Relaxed surfaces of Cs2HgTe12Hf12Be11Ni (P1)

Miller indices refer to the conventional cell with roughly a = 11.1 Å, b = 7.4 Å, c = 11.6 Å, alpha = 80.8°, beta = 90.0°, gamma = 90.0°. A slab's termination, or an adsorbate's site, needn't be the most stable one. Unless it was free, the lattice is the bulk crystal's, which may come from another functional.

A (001) slab (11 Be, 2 Cs, 12 Hf, 1 Hg, 1 Ni and 12 Te atoms), relaxed in r2SCAN+rVV10 with the first 24 atoms held:
39
Lattice="7.375 0 0 0.0003 11.1112 0 0 0 27.7579" pbc="T T F"
Hf 3.679 0.01 12.556
Hf 7.37 0.011 12.569
Hf 3.681 3.708 12.554
Hf 7.367 3.728 12.554
Hf 3.682 7.414 12.566
Hf 7.367 7.393 12.563
Be 1.834 1.871 13.377
Be 5.528 1.867 13.378
Be 1.852 5.559 13.366
Be 5.507 5.558 13.36
Be 1.836 9.256 13.381
Be 5.527 9.261 13.379
Be 3.679 1.858 14.376
Be 7.37 1.855 14.372
Be 3.682 5.559 14.38
Ni 7.364 5.564 14.433
Be 3.681 9.269 14.374
Be 7.368 9.271 14.368
Hf 1.833 0.01 15.171
Hf 5.527 0.009 15.181
Hf 1.841 3.703 15.214
Hf 5.522 3.707 15.208
Hf 1.84 7.418 15.202
Hf 5.523 7.415 15.193
Cs 3.68 7.445 8.392
Te 1.834 1.862 10.994
Te 5.528 1.861 10.996
Te 5.521 5.55 10.956
Te 1.841 5.551 10.961
Te 1.823 9.275 10.994
Te 5.538 9.277 10.993
Te 7.361 1.862 16.75
Te 7.358 9.257 16.744
Te 3.69 1.87 16.773
Te 3.682 5.562 16.764
Te 3.693 9.253 16.77
Te 7.366 5.553 16.903
Hg 1.8 7.338 19.272
Cs 1.83 11.099 19.434

A (01-1) slab (22 Be, 4 Cs, 24 Hf, 2 Hg, 2 Ni and 24 Te atoms), relaxed in r2SCAN+rVV10 with the first 33 atoms held:
78
Lattice="11.1112 0 0 0.0154 14.6455 0 0 0 27.0865" pbc="T T F"
Te 1.873 7.982 11.793
Te 5.551 7.956 11.808
Te 9.263 7.974 11.785
Hf 3.707 13.57 12.006
Hf 7.415 13.56 12.016
Hf 11.121 13.553 12.027
Cs 0.09 4.628 12.126
Hg 7.304 4.606 12.139
Hf 0.01 10.35 12.239
Hf 3.708 10.35 12.242
Hf 7.414 10.359 12.235
Te 5.518 1.415 12.393
Te 1.848 1.275 12.467
Te 9.246 1.285 12.473
Be 5.558 12.124 13.156
Be 1.868 12.151 13.16
Be 9.261 12.151 13.159
Ni 5.565 14.126 13.926
Be 1.856 14.082 13.968
Be 9.272 14.077 13.97
Te 1.872 10.293 14.651
Te 5.551 10.268 14.677
Te 9.262 10.294 14.661
Hf 7.403 1.241 14.882
Hf 11.107 1.214 14.896
Hf 3.689 1.252 14.875
Cs 7.349 6.952 14.98
Hf 3.728 12.666 15.109
Hf 7.394 12.674 15.103
Hf 11.123 12.679 15.102
Te 1.861 3.624 15.336
Te 5.542 3.609 15.326
Te 9.247 3.62 15.326
Te 1.859 7.304 7.493
Te 9.269 7.274 7.515
Te 5.558 6.709 7.893
Ni 5.567 9.444 8.238
Be 1.911 9.612 8.184
Be 9.212 9.594 8.189
Cs 6.078 2.997 8.928
Hf 3.736 11.282 9.266
Hf 7.389 11.277 9.269
Hf 11.12 11.322 9.267
Hf 0.014 8.267 9.408
Hf 3.709 8.208 9.455
Hf 7.409 8.2 9.461
Te 1.875 13.586 9.488
Te 5.564 13.601 9.5
Te 9.248 13.587 9.487
Be 1.855 9.896 10.296
Be 5.561 9.888 10.346
Be 9.272 9.896 10.293
Be 1.863 11.803 11.115
Be 5.559 11.798 11.121
Be 9.266 11.802 11.115
Be 1.877 14.427 16.008
Be 5.558 14.438 16.033
Be 9.255 14.426 16.007
Be 1.846 1.69 16.81
Be 5.547 1.691 16.83
Be 9.254 1.687 16.815
Te 1.865 12.635 17.629
Te 9.27 12.635 17.633
Hf 7.397 3.34 17.679
Hf 3.695 3.354 17.674
Hf 11.111 3.355 17.656
Te 5.563 12.642 17.677
Hg 7.384 9.547 17.779
Hf 3.686 0.291 17.87
Hf 7.407 0.284 17.866
Hf 11.108 0.284 17.86
Cs 0.138 9.039 17.916
Be 1.837 1.995 18.933
Be 5.537 2.017 18.942
Be 9.272 2.006 18.926
Te 1.84 4.344 19.582
Te 5.553 4.346 19.585
Te 9.256 4.369 19.557

A (20-1) slab (33 Be, 6 Cs, 36 Hf, 3 Hg, 3 Ni and 36 Te atoms), relaxed in r2SCAN+rVV10 with the first 48 atoms held:
117
Lattice="7.375 0 0 -3.6608 25.3604 0 0 0 31.035" pbc="T T F"
Te 1.843 0.089 12.478
Hf 1.851 4.683 12.666
Hf 5.537 4.674 12.684
Hg 3.705 22.178 12.84
Cs 0.014 22.125 12.863
Hf -1.827 14.196 13.186
Hf 1.867 14.188 13.181
Te -1.828 18.766 13.351
Te 1.867 18.768 13.352
Be 1.851 2.23 13.527
Ni 5.534 2.18 13.509
Be 0.022 3.141 13.973
Be 3.677 3.146 13.975
Te 0.03 11.941 14.159
Te 3.697 11.967 14.159
Hf 0.018 16.545 14.334
Hf 3.709 16.533 14.33
Hf 0.01 0.675 14.836
Hf 3.693 0.684 14.837
Te 0.009 5.3 15.02
Te 3.693 5.305 15.022
Be 0.019 14.099 15.195
Be 3.709 14.103 15.194
Be -1.827 14.99 15.646
Be 1.867 14.991 15.642
Te -1.811 23.814 15.803
Te 1.877 23.835 15.812
Hf 1.851 3.044 15.99
Hf 5.537 3.056 15.973
Cs 3.709 20.444 16.33
Hf 1.861 12.539 16.491
Hf 5.555 12.535 16.485
Te -1.817 17.129 16.694
Te 1.858 17.129 16.692
Be 1.851 0.605 16.863
Be 5.538 0.61 16.868
Be 0.005 1.503 17.288
Be 3.696 1.502 17.293
Te 3.728 10.215 17.387
Te 0.013 10.328 17.469
Hf 0.021 14.922 17.657
Hf 3.707 14.914 17.675
Hg 5.536 7.057 17.831
Cs 1.845 7.004 17.854
Hf 0.036 24.427 18.172
Hf 3.718 24.435 18.177
Te 0.002 3.645 18.342
Te 3.697 3.647 18.343
Te 0.005 6.387 7.2
Te 3.696 6.388 7.201
Hf 0.017 3.849 8.436
Hf 3.684 3.85 8.435
Ni 3.707 17.12 8.62
Be 0.019 16.967 8.674
Te 1.85 1.643 9.033
Te 5.537 1.666 8.998
Be -1.792 18.088 9.044
Be 1.831 18.091 9.043
Hf 1.85 6.091 9.408
Hf 5.538 6.083 9.405
Te -1.842 20.251 9.836
Te 1.881 20.254 9.839
Hf -1.791 15.768 9.952
Hf 1.832 15.773 9.95
Be 1.851 3.741 10.28
Be 5.538 3.738 10.267
Be 0.004 4.69 10.727
Be 3.697 4.691 10.726
Te 3.701 13.614 10.69
Te 0.028 13.585 10.762
Hf 0.02 18.197 11.026
Hf 3.706 18.202 10.998
Cs 5.538 10.267 11.204
Hf 0.019 2.234 11.521
Hf 3.683 2.237 11.523
Te 0.012 6.945 11.58
Te 3.688 6.947 11.579
Be 0.018 15.712 11.906
Be 3.709 15.707 11.887
Be -1.832 16.631 12.315
Be 1.872 16.629 12.318
Te 1.896 25.326 12.371
Ni 3.703 12.425 18.489
Be 0.02 12.467 18.505
Be -1.794 13.368 18.956
Be 1.831 13.38 18.953
Te -1.797 22.124 19.212
Te 1.862 22.114 19.234
Hf 1.844 1.443 19.304
Hf 5.544 1.433 19.307
Hf 5.55 10.818 19.758
Hf 1.869 10.85 19.764
Cs 0.013 18.807 19.961
Te -1.819 15.519 20.113
Te 1.861 15.529 20.11
Be -1.809 24.372 20.113
Be 1.876 24.369 20.116
Be -3.654 25.308 20.571
Be 0.033 25.331 20.555
Te 0.035 8.803 20.907
Hf 0.025 13.354 20.891
Hf 3.702 13.353 20.861
Te 3.696 8.823 20.977
Cs 5.542 5.527 21.361
Hf 3.721 22.938 21.41
Hf 0.033 22.983 21.427
Be 0.021 10.988 21.717
Be 3.707 10.999 21.736
Hg 3.712 19.884 21.725
Te 0.015 2.042 21.847
Te 3.686 2.048 21.859
Be 1.863 12.04 22.061
Be 5.553 12.037 22.054
Hf -1.805 25.191 22.402
Hf 1.872 25.205 22.398
Te -1.8 22.627 23.615
Te 1.871 22.667 23.628

A (011) slab (44 Be, 8 Cs, 48 Hf, 4 Hg, 4 Ni and 48 Te atoms), relaxed in r2SCAN+rVV10 with the first 56 atoms held:
156
Lattice="12.6688 0 0 -0.0263 22.2224 0 0 0 29.7384" pbc="T T F"
Hf 7.102 -0.001 12.491
Hf 7.11 3.705 12.492
Hf 7.119 7.413 12.498
Hf 7.088 11.111 12.491
Hf 7.097 14.816 12.492
Hf 7.106 18.524 12.498
Hf 3.939 3.723 13
Hf 3.926 7.388 12.996
Hf 3.933 11.105 13.004
Hf 3.925 14.834 13
Hf 3.913 18.499 12.996
Hf 3.92 22.216 13.004
Be 5.563 1.846 13.79
Ni 5.618 5.554 13.815
Be 5.558 9.263 13.794
Be 5.55 12.958 13.79
Ni 5.605 16.665 13.815
Be 5.544 20.374 13.794
Te 1.724 1.851 13.967
Te 1.691 5.563 13.961
Te 1.711 9.24 13.977
Te 1.711 12.962 13.967
Te 1.678 16.674 13.961
Te 1.698 20.351 13.977
Cs 11.063 3.761 14.397
Cs 11.05 14.872 14.397
Te 7.704 1.859 14.833
Te 7.697 9.257 14.821
Te 7.691 12.971 14.833
Te 7.684 20.369 14.821
Te 7.828 5.588 14.917
Te 7.814 16.699 14.917
Be 3.869 1.859 15.015
Be 3.844 5.557 15.023
Be 3.857 9.244 15.012
Be 3.856 12.97 15.015
Be 3.831 16.668 15.023
Be 3.844 20.355 15.012
Hf 5.502 3.7 15.816
Hf 5.509 7.414 15.822
Hf 5.469 11.107 15.797
Hf 5.489 14.811 15.816
Hf 5.496 18.525 15.822
Hf 5.455 22.218 15.797
Hf 2.326 3.7 16.318
Hf 2.311 7.406 16.313
Hf 2.31 11.104 16.312
Hf 2.313 14.811 16.318
Hf 2.298 18.517 16.313
Hf 2.297 22.215 16.312
Be 3.954 1.847 17.109
Be 3.955 5.557 17.112
Be 3.948 9.258 17.108
Be 3.941 12.958 17.109
Be 3.942 16.668 17.112
Be 3.935 20.369 17.108
Te 9.143 1.838 7.242
Te 9.125 9.285 7.233
Te 9.069 16.662 7.191
Be 6.876 16.66 8.347
Be 6.9 1.855 8.371
Be 6.884 9.264 8.367
Be 6.975 5.556 8.47
Be 6.949 12.959 8.47
Be 6.939 20.375 8.46
Hf 8.527 3.719 9.287
Hf 8.517 7.402 9.28
Hf 8.493 11.139 9.285
Hf 8.496 14.797 9.262
Hf 8.484 18.54 9.254
Hf 8.478 22.192 9.282
Hf 5.521 0.02 9.809
Hf 5.525 3.682 9.794
Hf 5.525 7.43 9.785
Hf 5.505 11.088 9.81
Hf 5.501 14.834 9.793
Hf 5.503 18.499 9.783
Be 7.144 1.851 10.503
Te 3.338 5.556 10.487
Be 7.137 9.262 10.502
Te 3.336 12.967 10.534
Te 3.309 16.667 10.532
Be 7.122 16.668 10.484
Te 3.334 20.355 10.533
Te 3.348 1.863 10.577
Be 7.138 5.559 10.562
Te 3.343 9.238 10.579
Be 7.114 12.967 10.577
Be 7.108 20.366 10.573
Cs 0.045 0.007 10.874
Cs 0.029 11.008 10.876
Hg 0.2 3.829 10.997
Hg 0.165 14.921 10.977
Te 9.442 5.572 11.37
Te 9.424 12.97 11.371
Te 9.352 16.677 11.428
Te 9.408 20.353 11.373
Te 9.37 1.845 11.466
Te 9.355 9.259 11.474
Be 5.468 1.863 11.736
Be 5.442 5.562 11.708
Be 5.461 9.24 11.734
Be 5.432 12.975 11.74
Be 5.447 16.675 11.701
Be 5.425 20.351 11.738
Te 0.011 5.575 17.194
Te -0.02 16.684 17.228
Te 0.009 1.843 17.284
Te 0.018 9.231 17.287
Te 0.019 12.93 17.273
Te 0.02 20.369 17.264
Hg 9.232 14.95 17.73
Hg 9.268 3.791 17.775
Cs 9.388 10.98 17.895
Te 6.153 5.557 18.062
Te 6.117 12.979 18.107
Te 6.095 20.35 18.1
Cs 9.371 22.156 18.13
Be 2.258 1.872 18.312
Be 2.212 5.554 18.255
Be 2.258 9.227 18.316
Te 6.016 9.245 18.348
Be 2.218 12.955 18.317
Be 2.221 16.669 18.264
Te 6.02 16.672 18.338
Be 2.209 20.369 18.319
Te 6.028 1.868 18.352
Hf 3.862 3.786 19.106
Hf 3.867 7.322 19.116
Hf 3.853 11.148 19.115
Hf 3.81 14.811 19.083
Hf 3.814 18.526 19.102
Hf 3.839 22.182 19.12
Hf 0.665 14.845 19.436
Hf 0.786 0.036 19.477
Hf 0.707 3.747 19.452
Hf 0.729 7.361 19.474
Hf 0.781 11.052 19.484
Hf 0.673 18.49 19.45
Be 2.368 1.897 20.375
Ni 2.202 5.536 20.446
Be 2.391 9.229 20.38
Ni 2.199 16.648 20.414
Be 2.251 13.025 20.507
Be 2.249 20.334 20.505
Cs 8.368 5.179 21.288
Cs 7.959 14.945 21.304
Te 4.527 5.553 21.404
Te 12.278 5.55 21.36
Te 4.433 13.043 21.385
Te 12.402 16.659 21.408
Te 4.428 20.304 21.353
Te -0.008 12.932 21.451
Te 0.021 20.387 21.47
Te 0.329 1.88 21.59
Te 0.368 9.216 21.616

A (201) slab (33 Be, 6 Cs, 36 Hf, 3 Hg, 3 Ni and 36 Te atoms), relaxed in r2SCAN+rVV10 with the first 46 atoms held:
117
Lattice="7.375 0 0 -3.6602 25.3338 0 0 0 30.8686" pbc="T T F"
Te 0.013 8.527 12.532
Te 3.688 8.525 12.531
Hf 3.697 3.947 12.687
Hf 0.003 3.956 12.684
Hf 0.021 19.774 13.206
Hf 3.707 19.767 13.186
Te 3.728 15.053 13.41
Te 0.013 15.187 13.372
Be 0.004 6.384 13.572
Be 3.697 6.381 13.569
Be 1.849 5.48 13.997
Be 5.539 5.481 13.993
Te -1.828 21.997 14.18
Te 1.867 21.999 14.179
Hf -1.821 17.406 14.362
Hf 1.863 17.412 14.356
Cs -0.006 0.044 14.692
Hf 1.851 7.927 14.864
Hf 5.537 7.936 14.882
Te 5.527 3.351 15.038
Te 1.86 3.335 15.06
Be -1.825 19.848 15.219
Be 1.866 19.851 15.223
Be 0.021 18.96 15.664
Be 3.707 18.967 15.664
Te 0.009 10.162 15.826
Te 3.693 10.166 15.824
Hf 0.01 5.533 16.024
Hf 3.692 5.54 16.024
Cs 1.845 13.444 16.229
Hg -1.839 13.459 16.173
Hf 0.019 21.404 16.535
Hf 3.709 21.394 16.542
Te 0.019 16.8 16.708
Te 3.708 16.82 16.697
Be 0.022 8.007 16.883
Be 3.677 8.012 16.88
Be 1.851 7.095 17.327
Ni 5.534 7.049 17.355
Te -1.817 23.624 17.528
Te 1.858 23.622 17.527
Hf 1.867 19.044 17.683
Hf -1.827 19.053 17.68
Hf 1.851 9.537 18.202
Hf 5.537 9.531 18.182
Te 1.843 4.95 18.368
Te 1.852 2.191 7.236
Te 5.537 2.213 7.229
Hf 1.852 4.747 8.46
Hf 5.536 4.752 8.46
Be -1.822 16.968 8.781
Be 1.863 16.968 8.787
Te 0.01 6.954 9.029
Te 3.69 6.956 9.029
Be 0.021 15.914 9.105
Be 3.709 15.94 9.083
Hf 0.009 2.51 9.432
Hf 3.692 2.526 9.428
Cs 5.526 10.492 9.721
Te 3.692 13.766 9.763
Te 0.041 13.731 9.867
Hf 0.019 18.252 9.966
Hf 3.708 18.261 9.998
Be 0.006 4.86 10.296
Be 3.695 4.869 10.305
Be 1.851 3.913 10.744
Be 5.537 3.908 10.741
Te -1.815 20.406 10.763
Te 1.856 20.41 10.758
Cs 0.018 23.699 10.936
Hf -1.824 15.699 11.071
Hf 1.869 15.708 11.072
Hg 3.708 23.455 11.365
Te 5.54 1.643 11.594
Te 1.848 1.657 11.618
Hf 1.848 6.344 11.561
Hf 5.54 6.332 11.56
Be -1.792 18.235 11.898
Be 1.831 18.24 11.894
Be 0.021 17.331 12.341
Ni 3.704 17.291 12.361
Te 5.54 4.805 18.446
Be -1.833 21.484 18.554
Be 1.874 21.48 18.551
Be 0.019 20.562 18.96
Be 3.71 20.551 18.979
Hf 0.018 7.106 19.324
Hf 3.681 7.109 19.321
Te 0.01 11.817 19.303
Te 3.692 11.817 19.295
Cs -1.835 15.14 19.752
Hf 0.022 23.047 19.855
Hf 3.708 23.034 19.886
Be 0.005 9.541 20.142
Be 3.696 9.546 20.142
Te 0.031 18.424 20.089
Te 3.7 18.444 20.159
Be 1.853 8.593 20.582
Be 5.535 8.589 20.59
Hf -1.793 20.588 20.911
Hf 1.835 20.594 20.913
Hg 0.019 3.073 20.988
Te -1.848 25.046 21.098
Te 1.896 25.049 21.094
Cs 3.695 2.982 21.325
Hf 1.847 10.939 21.468
Hf 5.542 10.933 21.468
Te 1.85 6.489 21.843
Te 5.538 6.511 21.88
Be -1.788 22.878 21.86
Be 1.831 22.882 21.862
Be 0.02 21.761 22.197
Ni 3.709 21.918 22.255
Hf 0.016 8.69 22.424
Hf 3.685 8.707 22.43
Te 0.004 11.211 23.682
Te 3.697 11.261 23.66

A (21-1) slab (33 Be, 6 Cs, 36 Hf, 3 Hg, 3 Ni and 36 Te atoms), relaxed in r2SCAN+rVV10 with the first 45 atoms held:
117
Lattice="14.6455 0 0 -5.3863 15.9775 0 0 0 29.2968" pbc="T T F"
Te 5.657 3.111 12.45
Hf 1.244 11.259 12.593
Be 1.745 13.949 12.63
Be -2.527 8.731 12.731
Hf -1.987 11.408 12.776
Te -1.018 3.593 12.908
Te -2.038 14.436 13.129
Hf -1.09 6.621 13.27
Hg 4.602 6.78 13.283
Ni -0.525 9.281 13.27
Be 9.83 4.095 13.392
Hf 10.355 6.777 13.424
Te 5.901 14.933 13.585
Te 10.262 9.827 13.786
Hf 11.224 1.989 13.946
Be 11.763 4.671 13.964
Hf 8.044 2.134 14.092
Be 2.132 15.425 14.073
Te 3.603 10.294 14.236
Te 7.972 5.166 14.44
Be 9.449 0.037 14.626
Hf 3.553 13.317 14.59
Be -0.184 10.807 14.741
Hf 0.332 13.484 14.757
Te 1.283 5.666 14.912
Te 5.659 0.513 15.115
Hf 1.238 8.678 15.265
Cs 6.948 8.791 15.291
Be 1.754 11.372 15.287
Be 12.149 6.156 15.392
Hf -1.976 8.852 15.404
Te 13.636 1.009 15.589
Te -2.06 11.887 15.78
Hf -1.093 4.05 15.938
Be -0.57 6.732 15.963
Be 9.83 1.503 16.068
Cs 4.628 4.059 16.072
Hf 10.35 4.199 16.089
Te 6.045 12.326 16.168
Te 10.292 7.233 16.44
Be 11.767 2.094 16.619
Hf 5.88 15.381 16.582
Be 2.108 12.853 16.72
Hf 2.649 15.53 16.765
Te 3.618 7.715 16.897
Te 11.281 4.116 8.129
Be 7.482 4.425 8.71
Hf 11.177 7.081 8.837
Te 3.557 15.44 8.902
Hf 8.103 7.154 9.061
Te 5.528 5.612 9.225
Hg -0.448 2.72 9.273
Ni 9.388 5.221 9.268
Hf 8.917 2.498 9.383
Be -0.134 15.818 9.395
Te 1.214 10.816 9.545
Hf 5.837 2.652 9.629
Be 7.13 0.557 9.919
Te 3.293 0.985 9.898
Te -0.997 6.248 10.137
Be -2.439 11.16 10.058
Hf 1.236 13.817 10.066
Hf -1.853 14.034 10.289
Te 10.28 12.335 10.509
Be -0.569 11.898 10.605
Hf -1.045 9.16 10.726
Hf 10.434 9.278 10.8
Te 11.307 1.532 10.943
Be 9.844 6.659 10.872
Cs 2.294 4.613 11.133
Hf 11.252 4.539 11.259
Be 11.774 7.235 11.337
Be 7.539 1.992 11.438
Hf 8.026 4.686 11.419
Te 3.62 12.834 11.611
Te 7.89 7.866 11.758
Cs 9.222 15.832 11.882
Hf 3.554 15.858 11.919
Be 9.45 2.599 11.988
Hf 5.715 0.053 12.094
Be -0.165 13.339 12.105
Te 1.445 8.178 12.241
Te 7.959 2.566 17.073
Hf 3.511 10.751 17.22
Ni 4.09 13.405 17.302
Be -0.198 8.226 17.394
Hf 0.342 10.931 17.416
Hg 9.364 10.859 17.352
Te 0.239 13.969 17.742
Te 1.259 3.021 17.814
Be 1.741 8.814 17.939
Hf 1.212 6.107 17.988
Be 12.165 3.56 18.117
Hf -1.999 6.273 18.125
Hf 13.463 1.418 18.397
Te -2.086 9.334 18.385
Hf 10.364 1.626 18.631
Be -0.564 4.229 18.617
Te 8.317 14.484 18.832
Be 4.488 14.975 18.78
Hf 5.808 12.808 19.001
Te 10.27 4.557 19.108
Hf 2.635 13.029 19.286
Be 2.178 10.344 19.367
Be 6.363 15.622 19.357
Te 6.004 9.865 19.478
Cs -2.892 13.018 19.5
Hf 3.549 8.198 19.696
Te 8.038 0.03 19.84
Te 3.741 5.42 19.993
Be -0.187 5.855 20.027
Hf 0.315 8.444 19.989
Be 4.055 11.058 19.956
Cs 9.266 7.982 20.205
Te 0.408 11.382 20.538
Be 1.795 6.553 20.551
Te -1.856 6.909 21.194
